Relaxed point defects in Sc7Ir8Na15O30 (C2/m)

Each is one defect in a periodic cell, named by the atoms that it adds and removes. Nearby atoms may have rearranged, and its site needn't be the most stable one. Unless it was free, the lattice is the bulk crystal's, which may come from another functional.

Sc in place of one O atom (Ir16Na30O59Sc15, charge +2, atomic moments summing to 1 μB), loosely relaxed in r2SCAN:
120
Lattice="0 9.3761 0 8.2007 4.6881 0.1001 4.0912 0 -17.3973" pbc="T T T"
O 5.55 4.688 -17.152
O 5.516 1.567 -17.044
O 5.516 7.807 -17.043
Na 7.217 3.077 -16.554
Na 7.217 6.299 -16.558
Na 7.163 9.376 -16.466
O 8.937 4.689 -16
O 8.843 7.778 -15.866
O 8.843 10.973 -15.864
Ir 10.316 6.277 -15.665
Ir 10.314 12.474 -15.665
Sc 10.223 9.374 -15.568
O 11.645 4.687 -15.328
O 11.689 7.848 -15.285
O 11.687 10.903 -15.286
Na 5.203 4.688 -14.772
Na 5.144 1.602 -14.729
Na 5.147 7.773 -14.73
Sc 8.301 4.697 -14.059
O 6.797 9.378 -14.13
O 6.854 3.186 -14.015
O 6.847 6.198 -14.025
Ir 8.178 7.82 -13.875
Ir 8.177 10.936 -13.876
O 9.653 6.304 -13.675
O 9.647 12.454 -13.677
O 9.543 9.377 -13.549
Na 3.212 3.135 -13.136
Na 3.212 6.235 -13.14
Na 11.243 4.681 -13.046
O 4.58 1.494 -12.417
O 4.903 4.688 -12.441
O 4.596 7.865 -12.413
Sc 5.973 9.379 -12.157
Ir 6.396 3.296 -11.971
Ir 6.386 6.091 -11.978
O 7.508 7.83 -11.852
O 7.505 10.931 -11.85
Na 9.435 6.776 -11.603
Na 9.441 11.969 -11.613
Na 9.122 9.375 -11.269
O 2.673 3.243 -10.741
O 10.573 4.693 -10.712
O 2.674 6.133 -10.742
Sc 8.411 4.676 -10.604
Sc 4.106 4.688 -10.512
Ir 3.968 1.581 -10.435
Ir 3.968 7.796 -10.434
O 5.426 3.017 -10.089
O 5.428 6.366 -10.087
O 5.283 9.377 -10.108
Na 7.089 7.816 -9.533
Na 7.088 10.937 -9.531
Na 6.494 4.7 -9.089
O 8.71 6.1 -9.116
O 8.724 12.636 -9.113
O 8.789 9.376 -8.891
Sc 10.202 7.834 -8.607
Sc 2.111 9.382 -8.566
Sc 10.197 10.929 -8.61
O 3.429 4.689 -8.438
O 3.376 1.582 -8.348
O 3.374 7.803 -8.349
Na 5.095 9.378 -7.765
Na 5.028 2.99 -7.705
Na 5.021 6.394 -7.705
O 6.774 7.765 -7.208
O 6.773 10.986 -7.207
O 6.868 4.687 -7.065
Ir 8.22 6.261 -6.954
Ir 8.22 12.489 -6.952
Sc 8.111 9.377 -6.815
O 9.591 7.854 -6.604
O 9.593 10.898 -6.605
O 9.564 4.687 -6.538
Na 3.056 4.689 -6.055
Na 3.039 1.611 -5.979
Na 3.036 7.769 -5.978
O 4.735 3.106 -5.458
O 4.732 6.273 -5.461
O 4.754 9.376 -5.442
Ir 6.148 7.814 -5.18
Ir 6.148 10.939 -5.18
Sc 6.086 4.693 -5.099
O 7.598 6.295 -4.989
O 7.595 12.46 -4.988
O 7.499 9.376 -4.817
Na 1.023 3.114 -4.347
Na 9.208 4.689 -4.239
Na 9.222 10.951 -4.247
O 2.756 4.689 -3.797
O 2.673 1.593 -3.692
O 2.673 7.783 -3.691
Ir 4.103 3.118 -3.44
Ir 4.103 6.259 -3.441
Sc 4.077 9.377 -3.4
O 5.509 7.805 -3.181
O 5.509 10.95 -3.18
O 5.495 4.688 -3.112
Na 7.188 6.303 -2.565
Na 7.188 12.449 -2.565
Na 7.162 9.375 -2.546
O 0.641 3.168 -2.058
O 0.641 6.206 -2.059
O 0.666 9.376 -2.066
Sc 2.106 4.686 -1.786
Ir 2.011 1.582 -1.692
Ir 2.01 7.792 -1.692
O 3.474 3.08 -1.452
O 3.473 6.294 -1.453
O 3.376 9.375 -1.395
Na 5.179 4.687 -0.856
Na 5.119 7.778 -0.808
Na 5.119 10.972 -0.806
O 6.842 6.252 -0.282
O 6.842 12.498 -0.282
O 6.794 9.374 -0.172
Sc 0.033 3.114 -0.023
Sc 0.031 6.26 -0.025
Sc 0.052 9.375 -0.037

Sc in place of one O atom (Ir16Na30O59Sc15, charge -2, atomic moments summing to 1 μB), loosely relaxed in r2SCAN:
120
Lattice="0 9.3761 0 8.2007 4.6881 0.1001 4.0912 0 -17.3973" pbc="T T T"
Sc 12.278 14.041 -17.295
O 5.523 4.668 -17.203
O 5.499 1.534 -17.066
O 5.493 7.8 -17.065
Na 7.204 3.099 -16.478
Na 7.17 6.235 -16.466
Na 7.184 9.364 -16.492
O 8.923 4.688 -15.953
O 8.917 10.933 -15.961
O 8.83 7.77 -15.899
Ir 10.278 6.255 -15.673
Ir 10.296 12.494 -15.697
Sc 10.229 9.352 -15.431
O 11.651 4.696 -15.266
O 11.694 7.795 -15.319
O 11.683 10.933 -15.329
Na 5.251 1.591 -14.765
Na 5.228 7.78 -14.758
Na 4.946 4.672 -14.524
O 6.715 3.232 -14.252
O 6.651 6.129 -14.224
O 6.812 9.379 -14.181
Ir 8.311 10.825 -13.955
Sc 8.065 4.706 -13.914
Ir 8.276 7.935 -13.891
O 9.58 6.264 -13.698
O 9.586 12.512 -13.732
Na 3.214 2.643 -13.246
Na 3.172 6.72 -13.244
Na 11.239 4.697 -12.973
O 3.344 4.687 -12.825
O 4.862 1.644 -12.409
O 4.867 7.729 -12.368
Ir 6.253 3.292 -12.198
Ir 6.18 6.078 -12.174
Sc 9.707 9.22 -12.093
O 7.551 11 -12.086
Sc 6.128 9.374 -12.037
O 7.682 4.697 -11.814
O 7.867 8.206 -11.755
Na 9.157 6.287 -11.284
Na 9.294 12.454 -11.319
O 2.593 3.031 -10.804
Sc 4.043 4.857 -10.802
O 2.827 9.375 -10.787
O 10.156 10.446 -10.633
Ir 4.166 1.635 -10.429
Ir 4.112 7.729 -10.372
O 5.427 3.306 -10.253
Na 8.056 10.069 -10.266
O 5.549 6.219 -10.167
O 5.898 9.855 -10.045
Na 7.216 4.795 -9.551
Na 7.138 7.733 -9.484
Na 6.881 11.58 -9.136
O 8.922 6.2 -8.927
O 8.896 12.492 -8.922
Sc 2.116 3.097 -8.753
Sc 2.204 9.328 -8.797
Sc 2.137 6.22 -8.745
O 8.867 9.229 -8.603
O 3.496 4.676 -8.506
O 3.536 1.553 -8.368
O 3.51 7.768 -8.317
Na 5.176 6.236 -7.875
Na 5.212 9.359 -7.865
Na 5.052 3.181 -7.766
O 6.904 4.654 -7.228
O 6.816 7.734 -7.126
O 6.84 10.963 -7.059
Ir 8.3 6.237 -6.906
Ir 8.308 12.468 -6.875
Sc 8.231 9.306 -6.743
O 9.663 4.673 -6.612
O 9.702 7.771 -6.495
O 9.671 10.892 -6.524
Na 3.133 1.545 -6.056
Na 3.116 4.671 -6.072
Na 3.127 7.758 -6.057
O 4.788 6.231 -5.462
O 4.791 3.092 -5.445
O 4.815 9.353 -5.436
Sc 6.223 4.67 -5.21
Ir 6.185 7.776 -5.139
Ir 6.189 10.922 -5.106
O 7.616 6.24 -4.893
O 7.618 12.466 -4.872
O 7.525 9.344 -4.73
Na 1.073 9.353 -4.372
Na 1.066 3.052 -4.329
Na 1.058 6.262 -4.345
O 2.772 4.668 -3.813
O 2.705 1.548 -3.692
O 2.697 7.777 -3.696
Ir 4.121 6.235 -3.452
Ir 4.119 3.098 -3.443
Sc 4.122 9.348 -3.417
O 5.5 4.668 -3.181
O 5.524 7.777 -3.124
O 5.508 10.928 -3.103
Na 7.196 6.257 -2.578
Na 7.198 12.448 -2.583
Na 7.169 9.35 -2.504
O 0.643 3.139 -2.065
O 0.64 6.186 -2.072
O 0.676 9.355 -2.045
Sc 2.097 4.666 -1.787
Ir 2.019 1.558 -1.696
Ir 2.013 7.77 -1.698
O 3.474 6.267 -1.452
O 3.474 3.067 -1.444
O 3.38 9.348 -1.404
Na 5.153 4.67 -0.856
Na 5.114 7.763 -0.783
Na 5.121 10.941 -0.803
O 6.825 6.226 -0.319
O 6.831 12.482 -0.341
O 6.786 9.344 -0.148
Sc 0.009 3.102 -0.005
Sc 0.003 6.23 -0.009

Sc in place of one Na atom (Ir16Na29O60Sc15, charge +2), loosely relaxed in r2SCAN:
120
Lattice="0 9.3761 0 8.2007 4.6881 0.1001 4.0912 0 -17.3973" pbc="T T T"
O 5.569 4.687 -17.129
O 5.543 1.567 -17.006
O 5.548 7.815 -17.005
Na 7.257 3.099 -16.53
Na 7.264 6.302 -16.513
Na 7.214 9.367 -16.462
O 9.006 4.73 -15.9
O 8.938 7.777 -15.75
O 8.871 10.981 -15.844
Ir 10.344 12.49 -15.612
Ir 10.384 6.274 -15.545
Sc 10.259 9.457 -15.543
O 11.702 4.669 -15.257
O 11.721 10.916 -15.241
O 11.736 7.863 -15.046
Na 5.242 1.53 -14.788
Na 5.227 4.727 -14.799
Na 5.161 7.776 -14.737
O 6.9 3.066 -14.171
O 6.831 6.264 -14.134
O 6.886 9.32 -14.091
Sc 8.276 4.696 -13.909
Ir 8.236 7.781 -13.79
Ir 8.254 10.905 -13.838
O 9.632 12.475 -13.613
O 9.759 6.285 -13.48
O 9.694 9.284 -13.438
Na 3.069 6.32 -13.051
Na 3.069 9.247 -13.052
Sc 3.073 3.065 -13.048
O 4.644 4.594 -12.563
O 4.58 1.594 -12.526
O 4.707 7.785 -12.385
Ir 6.103 3.091 -12.209
Ir 6.085 6.217 -12.162
Sc 6.063 9.385 -12.09
O 7.453 4.631 -11.908
O 7.507 10.953 -11.866
O 7.437 7.755 -11.829
Na 9.179 12.464 -11.262
Na 9.098 6.218 -11.215
Na 9.111 9.413 -11.2
O 2.604 3.172 -10.954
O 2.618 6.226 -10.759
O 2.639 9.357 -10.744
Ir 3.956 1.585 -10.457
Sc 4.08 4.767 -10.454
Ir 3.995 7.801 -10.388
O 5.403 3.089 -10.248
O 5.468 6.291 -10.157
O 5.333 9.416 -10.099
Na 7.127 4.678 -9.537
Na 7.081 7.788 -9.47
Na 7.074 10.991 -9.486
O 8.796 6.255 -8.997
O 8.792 12.503 -8.994
O 8.769 9.374 -8.87
Sc 10.165 4.682 -8.586
Sc 10.161 7.807 -8.592
Sc 10.167 10.96 -8.587
O 3.416 4.671 -8.505
O 3.395 1.573 -8.444
O 3.379 7.815 -8.366
Na 5.096 3.095 -7.814
Na 5.106 6.292 -7.785
Na 5.046 9.377 -7.764
O 6.864 4.693 -7.213
O 6.763 7.771 -7.174
O 6.759 10.993 -7.181
Ir 8.227 6.271 -6.935
Ir 8.226 12.489 -6.931
Sc 8.102 9.389 -6.803
O 9.579 4.694 -6.561
O 9.612 7.857 -6.591
O 9.597 10.893 -6.566
Na 3.07 4.688 -6.059
Na 3.06 1.601 -6.029
Na 3.054 7.772 -6.025
O 4.736 3.105 -5.458
O 4.732 6.263 -5.45
O 4.752 9.376 -5.446
Sc 6.14 4.685 -5.176
Ir 6.142 7.806 -5.163
Ir 6.144 10.942 -5.167
O 7.575 6.272 -4.945
O 7.574 12.48 -4.942
O 7.497 9.371 -4.8
Na 1.024 0.001 -4.352
Na 1.024 3.095 -4.351
Na 1.023 6.279 -4.352
O 2.751 4.684 -3.802
O 2.675 1.584 -3.659
O 2.673 7.791 -3.661
Ir 4.106 3.118 -3.439
Ir 4.103 6.255 -3.435
Sc 4.107 9.371 -3.425
O 5.496 4.688 -3.155
O 5.515 10.952 -3.153
O 5.513 7.794 -3.144
Na 7.188 6.289 -2.571
Na 7.194 12.46 -2.579
Na 7.177 9.375 -2.543
O 0.636 3.168 -2.009
O 0.651 6.203 -2.038
O 0.669 9.383 -2.042
Sc 2.145 4.697 -1.798
Ir 2.023 1.582 -1.669
Ir 2.021 7.799 -1.671
O 3.486 3.083 -1.428
O 3.488 6.305 -1.421
O 3.384 9.379 -1.389
Na 5.202 4.69 -0.837
Na 5.151 7.783 -0.787
Na 5.143 10.981 -0.818
O 6.854 6.26 -0.162
O 6.869 12.503 -0.236
O 6.831 9.359 -0.098
Sc 0.085 3.118 -0.007
Sc 0.081 6.271 -0.017
Sc 0.084 9.369 -0.017

Sc in place of one Na atom (Ir16Na29O60Sc15, charge +1, atomic moments summing to 0.9 μB), loosely relaxed in r2SCAN:
120
Lattice="0 9.3761 0 8.2007 4.6881 0.1001 4.0912 0 -17.3973" pbc="T T T"
O 5.549 4.691 -17.134
O 5.506 1.587 -17.023
O 5.528 7.822 -17.024
Na 7.236 3.116 -16.502
Na 7.254 6.305 -16.497
Na 7.165 9.39 -16.421
O 9.015 4.703 -15.903
O 8.833 10.985 -15.859
O 8.956 7.746 -15.775
Ir 10.339 12.467 -15.618
Ir 10.396 6.237 -15.545
Sc 10.212 9.463 -15.522
O 11.709 14.002 -15.267
O 11.723 10.898 -15.24
O 11.705 7.865 -15.065
Na 5.164 1.616 -14.784
Na 5.228 4.715 -14.773
Na 5.188 7.789 -14.735
O 6.662 9.523 -14.151
O 6.912 3.105 -14.14
O 6.826 6.25 -14.142
Sc 8.337 4.774 -13.876
Ir 8.242 7.775 -13.804
Ir 8.225 10.924 -13.845
O 9.65 12.435 -13.632
O 9.996 6.051 -13.432
O 9.69 9.301 -13.439
Na 3.095 6.289 -13.047
Sc 11.152 7.69 -12.978
Na 3.163 9.156 -13.02
O 4.676 4.587 -12.553
O 4.587 1.644 -12.464
O 4.744 7.771 -12.354
Ir 6.126 3.095 -12.184
Ir 6.109 6.218 -12.154
Sc 6.139 9.413 -12.184
O 7.493 4.634 -11.896
O 7.456 7.763 -11.82
O 7.553 10.967 -11.846
Na 9.205 12.468 -11.279
Na 9.111 6.207 -11.224
Na 9.126 9.415 -11.205
O 2.594 3.174 -10.942
O 2.641 6.217 -10.756
O 2.654 9.351 -10.728
Sc 4.109 4.743 -10.488
Ir 3.964 1.589 -10.435
Ir 4.023 7.802 -10.379
O 5.42 3.087 -10.208
O 5.486 6.282 -10.146
O 5.338 9.425 -10.122
Na 7.145 4.671 -9.541
Na 7.087 7.798 -9.493
Na 7.085 10.983 -9.503
O 8.81 6.25 -8.988
O 8.81 12.495 -8.984
O 8.783 9.372 -8.869
Sc 10.187 4.678 -8.587
Sc 10.193 7.799 -8.618
Sc 10.201 10.952 -8.606
O 3.432 4.664 -8.505
O 3.401 1.56 -8.396
O 3.393 7.812 -8.345
Na 5.11 3.086 -7.822
Na 5.12 6.285 -7.805
Na 5.059 9.375 -7.776
O 6.865 4.687 -7.212
O 6.767 7.771 -7.173
O 6.767 10.983 -7.178
Ir 8.23 6.27 -6.932
Ir 8.231 12.481 -6.928
Sc 8.126 9.38 -6.825
O 9.577 4.69 -6.558
O 9.617 7.852 -6.597
O 9.606 10.89 -6.57
Na 3.076 4.685 -6.07
Na 3.062 1.6 -6.037
Na 3.058 7.772 -6.032
O 4.734 3.107 -5.455
O 4.733 6.26 -5.453
O 4.752 9.376 -5.443
Sc 6.145 4.684 -5.184
Ir 6.141 7.805 -5.166
Ir 6.142 10.943 -5.167
O 7.572 6.271 -4.938
O 7.572 12.48 -4.934
O 7.496 9.372 -4.812
Na 9.219 4.69 -4.251
Na 9.218 7.787 -4.257
Na 9.219 10.966 -4.259
O 2.741 4.687 -3.801
O 2.666 1.586 -3.666
O 2.666 7.794 -3.673
Ir 4.096 3.122 -3.439
Ir 4.095 6.257 -3.438
Sc 4.091 9.375 -3.42
O 5.485 4.691 -3.16
O 5.502 10.954 -3.152
O 5.502 7.799 -3.147
Na 7.171 6.293 -2.568
Na 7.183 12.462 -2.575
Na 7.162 9.384 -2.546
O 0.614 3.176 -2.013
O 0.637 6.209 -2.041
O 0.655 9.389 -2.043
Sc 2.118 4.702 -1.789
Ir 2.003 1.592 -1.673
Ir 2.007 7.805 -1.678
O 3.468 3.093 -1.431
O 3.471 6.307 -1.427
O 3.367 9.389 -1.385
Na 5.178 4.695 -0.837
Na 5.121 7.799 -0.774
Na 5.115 10.988 -0.804
O 6.851 12.509 -0.261
O 6.815 6.276 -0.184
O 6.805 9.377 -0.104
Sc 0.043 3.136 -0.001
Sc 0.048 6.278 -0.002
Sc 0.054 9.378 -0.008

Ir in place of one O atom (Ir17Na30O59Sc14, charge +1, atomic moments summing to 1.9 μB), loosely relaxed in r2SCAN:
120
Lattice="0 9.3761 0 8.2007 4.6881 0.1001 4.0912 0 -17.3973" pbc="T T T"
O 5.533 4.684 -17.143
O 5.489 1.559 -17.04
O 5.49 7.81 -17.038
Na 7.187 3.068 -16.532
Na 7.189 6.297 -16.528
Na 7.147 9.372 -16.473
O 8.939 4.678 -16.013
O 8.835 7.776 -15.872
O 8.831 10.964 -15.874
Ir 10.298 6.274 -15.651
Ir 10.302 12.46 -15.657
Sc 10.215 9.373 -15.559
O 11.633 4.679 -15.308
O 11.67 7.844 -15.27
O 11.676 10.895 -15.27
Na 5.097 1.563 -14.767
Na 5.161 4.683 -14.78
Na 5.107 7.799 -14.758
O 6.771 3.083 -14.109
O 6.79 6.267 -14.119
O 6.794 9.373 -14.131
Sc 8.327 4.682 -14.031
Ir 8.192 7.816 -13.874
Ir 8.19 10.929 -13.876
O 9.643 6.304 -13.664
O 9.647 12.433 -13.675
O 9.557 9.376 -13.53
Na 3.093 3.142 -13.09
Na 3.101 6.232 -13.09
Na 11.212 4.688 -12.978
O 4.824 4.687 -12.464
O 4.634 1.544 -12.433
O 4.629 7.836 -12.412
Ir 6.12 3.064 -12.136
Ir 6.123 6.312 -12.133
Sc 6.045 9.37 -12.116
O 7.511 7.853 -11.866
O 7.51 10.902 -11.866
Ir 7.706 4.677 -11.554
Na 9.442 6.541 -11.332
Na 9.452 12.22 -11.337
Na 9.181 9.381 -11.24
O 2.709 3.23 -10.721
O 2.711 6.163 -10.717
O 2.674 9.404 -10.74
Ir 4.028 1.596 -10.397
Sc 4.155 4.699 -10.425
Ir 4.014 7.813 -10.386
O 5.497 3.056 -10.121
O 5.476 6.352 -10.121
O 5.37 9.389 -10.089
Na 7.148 7.793 -9.484
Na 7.156 10.974 -9.483
Na 7.069 4.694 -9.105
O 8.849 6.271 -8.966
O 8.856 12.49 -8.964
O 8.825 9.38 -8.844
Sc 2.045 3.132 -8.667
Sc 2.048 6.255 -8.665
Sc 10.211 4.691 -8.61
O 3.437 1.564 -8.36
O 3.501 4.692 -8.414
O 3.433 7.826 -8.343
Na 5.098 9.38 -7.756
Na 5.12 3.061 -7.739
Na 5.119 6.324 -7.738
O 6.799 10.983 -7.15
O 6.799 7.777 -7.149
O 6.889 4.692 -7.043
Ir 8.262 6.283 -6.889
Ir 8.263 12.477 -6.887
Sc 8.155 9.381 -6.803
O 9.608 4.693 -6.551
O 9.639 7.863 -6.551
O 9.638 10.895 -6.55
Na 3.077 1.584 -6.02
Na 3.096 4.692 -6.034
Na 3.075 7.797 -6.015
O 4.743 3.106 -5.439
O 4.742 6.272 -5.44
O 4.768 9.378 -5.435
Sc 6.118 4.691 -5.094
Ir 6.153 7.811 -5.145
Ir 6.153 10.944 -5.146
O 7.585 6.281 -4.908
O 7.584 12.476 -4.907
O 7.506 9.377 -4.798
Na 1.023 0.001 -4.35
Na 1.033 3.103 -4.338
Na 1.033 6.277 -4.336
O 2.754 4.689 -3.783
O 2.674 1.585 -3.679
O 2.674 7.79 -3.677
Ir 4.1 3.118 -3.431
Ir 4.101 6.259 -3.431
Sc 4.09 9.376 -3.41
O 5.481 4.688 -3.105
O 5.501 7.805 -3.141
O 5.5 10.949 -3.143
Na 7.182 6.301 -2.566
Na 7.184 12.45 -2.567
Na 7.156 9.375 -2.537
O 0.657 9.376 -2.061
O 0.629 3.171 -2.048
O 0.63 6.201 -2.048
Sc 2.097 4.685 -1.777
Ir 1.998 1.583 -1.687
Ir 1.997 7.79 -1.686
O 3.458 3.079 -1.435
O 3.457 6.295 -1.435
O 3.357 9.374 -1.396
Na 5.157 4.686 -0.861
Na 5.101 7.779 -0.809
Na 5.102 10.969 -0.811
O 6.824 6.25 -0.284
O 6.826 12.494 -0.29
O 6.779 9.372 -0.163
Sc 0.015 3.114 -0.02
Sc 0.015 6.256 -0.021
Sc 0.022 9.371 -0.043

Ir in place of one O atom (Ir17Na30O59Sc14, charge -1), loosely relaxed in r2SCAN:
120
Lattice="0 9.3761 0 8.2007 4.6881 0.1001 4.0912 0 -17.3973" pbc="T T T"
O 5.509 4.688 -17.159
O 5.465 1.561 -17.056
O 5.466 7.814 -17.054
Na 7.174 3.079 -16.511
Na 7.175 6.293 -16.509
Na 7.122 9.375 -16.46
O 8.958 4.686 -16.023
O 8.826 7.779 -15.911
O 8.825 10.971 -15.914
Ir 10.3 6.284 -15.69
Ir 10.3 12.465 -15.693
Sc 10.176 9.378 -15.527
O 11.626 4.686 -15.314
O 11.662 7.867 -15.28
O 11.664 10.884 -15.282
Na 5.165 4.687 -14.755
Na 5.07 1.582 -14.727
Na 5.071 7.792 -14.727
O 6.757 3.07 -14.172
O 6.758 6.3 -14.169
O 6.758 9.374 -14.137
Sc 8.254 4.684 -13.959
Ir 8.173 7.821 -13.896
Ir 8.173 10.926 -13.898
O 9.648 6.332 -13.733
O 9.647 12.415 -13.737
O 9.557 9.375 -13.521
Na 3.092 3.134 -13.087
Na 3.092 6.244 -13.086
Na 11.128 4.687 -12.971
O 4.768 4.685 -12.522
O 4.51 1.487 -12.39
O 4.513 7.892 -12.393
Ir 6.077 3.042 -12.164
Ir 6.077 6.33 -12.161
Sc 5.993 9.374 -12.125
O 7.498 7.864 -11.894
O 7.499 10.884 -11.898
Ir 7.773 4.686 -11.621
Na 9.417 6.512 -11.323
Na 9.169 9.375 -11.258
Na 9.411 12.233 -11.318
O 2.699 3.228 -10.723
O 2.702 6.154 -10.723
O 2.654 9.386 -10.737
Sc 4.235 4.689 -10.514
Ir 3.995 1.577 -10.36
Ir 3.992 7.81 -10.363
O 5.478 3.026 -10.109
O 5.469 6.36 -10.11
O 5.358 9.381 -10.069
Na 7.176 7.762 -9.535
Na 7.175 10.99 -9.535
Na 7.175 4.688 -9.185
O 8.9 6.281 -8.906
O 8.901 12.475 -8.907
O 8.849 9.378 -8.843
Sc 2.115 3.131 -8.688
Sc 2.115 6.249 -8.69
Sc 2.079 9.378 -8.732
O 3.529 4.691 -8.407
O 3.472 1.567 -8.284
O 3.473 7.814 -8.286
Na 5.154 3.07 -7.766
Na 5.155 6.31 -7.767
Na 5.126 9.378 -7.755
O 6.896 4.69 -7.081
O 6.814 7.78 -7.143
O 6.814 10.975 -7.145
Ir 8.279 6.28 -6.873
Ir 8.278 12.476 -6.874
Sc 8.193 9.379 -6.841
O 9.615 4.689 -6.55
O 9.653 7.865 -6.544
O 9.653 10.891 -6.545
Na 3.079 1.589 -6.026
Na 3.109 4.69 -6.044
Na 3.079 7.791 -6.027
O 4.748 3.108 -5.437
O 4.747 6.269 -5.438
O 4.771 9.377 -5.435
Ir 6.157 10.941 -5.15
Sc 6.14 4.69 -5.125
Ir 6.156 7.813 -5.149
O 7.577 6.275 -4.885
O 7.577 12.48 -4.886
O 7.512 9.377 -4.813
Na 1.028 3.108 -4.351
Na 1.028 6.27 -4.352
Na 9.224 4.689 -4.258
O 2.743 4.689 -3.786
O 2.668 1.584 -3.691
O 2.668 7.792 -3.69
Ir 4.09 3.121 -3.432
Ir 4.09 6.257 -3.431
Sc 4.08 9.376 -3.414
O 5.472 4.688 -3.126
O 5.49 7.805 -3.141
O 5.49 10.949 -3.143
Na 7.181 6.3 -2.582
Na 7.182 12.453 -2.583
Na 7.15 9.376 -2.548
O 0.62 3.172 -2.057
O 0.62 6.203 -2.059
O 0.653 9.376 -2.064
Sc 2.073 4.687 -1.768
Ir 1.986 1.582 -1.692
Ir 1.985 7.793 -1.692
O 3.445 3.085 -1.437
O 3.444 6.291 -1.438
O 3.351 9.376 -1.399
Na 5.14 4.688 -0.868
Na 5.086 7.782 -0.808
Na 5.088 10.97 -0.809
O 6.813 6.25 -0.347
O 6.814 12.501 -0.348
O 6.762 9.375 -0.182
Sc 8.178 4.688 0.068
Sc 8.176 7.803 0.094
Sc 8.177 10.948 0.091

Ir in place of one Na atom (Ir17Na29O60Sc14, charge +2), loosely relaxed in r2SCAN:
120
Lattice="0 9.3761 0 8.2007 4.6881 0.1001 4.0912 0 -17.3973" pbc="T T T"
O 5.542 4.668 -17.132
O 5.514 1.563 -17.002
O 5.522 7.806 -17.009
Na 7.238 3.097 -16.524
Na 7.229 6.291 -16.52
Na 7.178 9.371 -16.457
O 8.964 4.715 -15.914
O 8.88 7.791 -15.805
O 8.855 10.98 -15.832
Ir 10.336 6.287 -15.59
Sc 10.24 9.432 -15.555
Ir 10.32 12.492 -15.611
O 11.662 4.693 -15.26
O 11.692 10.906 -15.24
O 11.666 7.835 -15.051
Na 5.17 1.584 -14.758
Na 5.176 4.699 -14.782
Na 5.129 7.785 -14.738
O 6.779 6.247 -14.163
O 6.907 3.082 -14.134
O 6.82 9.366 -14.097
Sc 8.256 4.728 -13.916
Ir 8.176 7.798 -13.845
Ir 8.241 10.922 -13.828
O 9.623 12.497 -13.611
O 9.781 6.459 -13.549
O 9.641 9.224 -13.482
Ir 3.071 3.169 -13.053
Na 3.069 6.315 -13.05
Na 11.269 14.041 -12.953
O 4.557 1.771 -12.457
O 4.695 4.538 -12.516
O 4.715 7.807 -12.387
Ir 6.161 3.113 -12.152
Ir 6.099 6.235 -12.168
Sc 6.08 9.418 -12.082
O 7.52 4.678 -11.899
O 7.432 7.772 -11.864
O 7.558 10.938 -11.835
Na 9.209 12.473 -11.261
Na 9.171 6.272 -11.245
Na 9.162 9.386 -11.219
O 2.676 3.145 -10.951
O 2.646 6.218 -10.76
O 2.678 9.381 -10.743
Ir 4.006 1.598 -10.412
Sc 4.1 4.745 -10.444
Ir 4.019 7.803 -10.389
O 5.46 3.105 -10.191
O 5.485 6.293 -10.166
O 5.376 9.4 -10.085
Na 7.163 4.685 -9.541
Na 7.101 7.786 -9.475
Na 7.11 10.979 -9.477
O 8.826 6.252 -9
O 8.818 12.495 -8.99
O 8.798 9.356 -8.867
Sc 10.195 4.674 -8.59
Sc 10.188 10.95 -8.589
O 3.433 4.658 -8.494
Sc 10.178 7.793 -8.546
O 3.419 1.548 -8.399
O 3.402 7.8 -8.364
Na 5.123 3.081 -7.81
Na 5.128 6.284 -7.791
Na 5.067 9.361 -7.758
O 6.88 4.688 -7.214
O 6.781 7.764 -7.172
O 6.773 10.982 -7.176
Ir 8.242 6.262 -6.935
Ir 8.239 12.481 -6.93
Sc 8.113 9.387 -6.798
O 9.591 4.684 -6.565
O 9.625 7.848 -6.573
O 9.611 10.886 -6.566
Na 3.082 4.684 -6.054
Na 3.077 1.578 -6.021
Na 3.065 7.765 -6.027
O 4.741 3.095 -5.455
O 4.739 6.254 -5.45
O 4.761 9.364 -5.438
Sc 6.145 4.673 -5.18
Ir 6.15 7.794 -5.164
Ir 6.15 10.934 -5.163
O 7.58 6.259 -4.95
O 7.578 12.472 -4.941
O 7.503 9.362 -4.799
Na 1.024 3.082 -4.351
Na 1.023 6.272 -4.352
Na 1.024 9.369 -4.353
O 2.744 4.675 -3.803
O 2.67 1.571 -3.654
O 2.669 7.782 -3.661
Ir 4.099 3.108 -3.439
Ir 4.097 6.245 -3.438
Sc 4.102 9.359 -3.421
O 5.487 4.677 -3.163
O 5.507 10.943 -3.153
O 5.507 7.783 -3.147
Na 7.172 6.266 -2.581
Na 7.182 12.453 -2.576
Na 7.165 9.371 -2.549
O 0.623 3.159 -2.029
O 0.637 6.196 -2.038
O 0.658 9.372 -2.04
Sc 2.135 4.695 -1.803
Ir 2.007 1.573 -1.668
Ir 2.008 7.791 -1.673
O 3.467 3.075 -1.43
O 3.474 6.293 -1.425
O 3.368 9.374 -1.388
Na 5.182 4.674 -0.843
Na 5.125 7.769 -0.791
Na 5.121 10.972 -0.811
O 6.831 6.235 -0.208
O 6.847 12.488 -0.237
Sc 0.069 3.103 -0.054
O 6.814 9.345 -0.108
Sc 0.06 6.26 -0.015
Sc 0.055 9.36 -0.015
